Relaxed crystal structures

Ti3Nb2C (I4/mmm), relaxed in r2SCAN:
{"group": "I4/mmm", "cell": {"a": 3.169, "c": 18.335}, "sites": [["C", "2a", 0, 0, 0], ["Ti", "2b", 0, 0, 0.5], ["Ti", "4e", 0, 0, 0.1136], ["Nb", "4e", 0, 0, 0.2946]]}

Ti8NbC (R-3m), relaxed in r2SCAN:
{"group": "R-3m", "cell": {"a": 2.992, "c": 63.18}, "sites": [["C", "3a", 0, 0, 0], ["Nb", "3b", 0, 0, 0.5], ["Ti", "6c", 0, 0, 0.3519], ["Ti", "6c", 0, 0, 0.0575], ["Ti", "6c", 0, 0, 0.4263], ["Ti", "6c", 0, 0, 0.1296]]}

HfNbBe4 (F-43m), relaxed in r2SCAN:
{"group": "F-43m", "cell": {"a": 6.653}, "sites": [["Hf", "4a", 0, 0, 0], ["Nb", "4c", 0.25, 0.25, 0.25], ["Be", "16e", 0.6234, 0.6234, 0.6234]]}

Ti3NbC2 (R-3m), relaxed in r2SCAN:
{"group": "R-3m", "cell": {"a": 6.131, "c": 14.908}, "sites": [["C", "3a", 0, 0, 0], ["C", "9d", 0.5, 0, 0.5], ["Nb", "6c", 0, 0, 0.2479], ["Ti", "18h", 0.1596, -0.1596, 0.0847]]}

HfTi8C (Cmmm), relaxed in r2SCAN:
{"group": "Cmmm", "cell": {"a": 4.591, "b": 8.233, "c": 8.782}, "sites": [["Hf", "2a", 0, 0, 0], ["C", "2b", 0.5, 0, 0], ["Ti", "4k", 0, 0, 0.3424], ["Ti", "8n", 0, 0.3349, 0.1761], ["Ti", "4j", 0, 0.3339, 0.5]]}

HfTi7C (P3m1), relaxed in r2SCAN:
{"group": "P3m1", "cell": {"a": 6.009, "c": 4.814}, "sites": [["C", "1a", 0, 0, 0], ["Ti", "3d", 0.1641, -0.1641, 0.2528], ["Ti", "3d", 0.8371, 0.1629, 0.7451], ["Hf", "1c", "2/3", "1/3", 0.2649], ["Ti", "1b", "1/3", "2/3", 0.7261]]}

HfTi8C (P63/mmc), relaxed in r2SCAN:
{"group": "P6_3/mmc", "cell": {"a": 3.014, "c": 42.381}, "sites": [["C", "2a", 0, 0, 0], ["Hf", "2c", "1/3", "2/3", 0.25], ["Ti", "4f", "1/3", "2/3", 0.0275], ["Ti", "4e", 0, 0, 0.0854], ["Ti", "4f", "1/3", "2/3", 0.138], ["Ti", "4e", 0, 0, 0.192]]}

HfTi8C (R3m), relaxed in r2SCAN:
{"group": "R3m", "cell": {"a": 3.015, "c": 63.612}, "sites": [["C", "3a", 0, 0, 0], ["Ti", "3a", 0, 0, 0.3515], ["Hf", "3a", 0, 0, 0.0595], ["Ti", "3a", 0, 0, 0.4305], ["Ti", "3a", 0, 0, 0.1333], ["Ti", "3a", 0, 0, 0.5027], ["Ti", "3a", 0, 0, 0.8719], ["Ti", "3a", 0, 0, 0.5748], ["Ti", "3a", 0, 0, 0.9431], ["Ti", "3a", 0, 0, 0.6483]]}
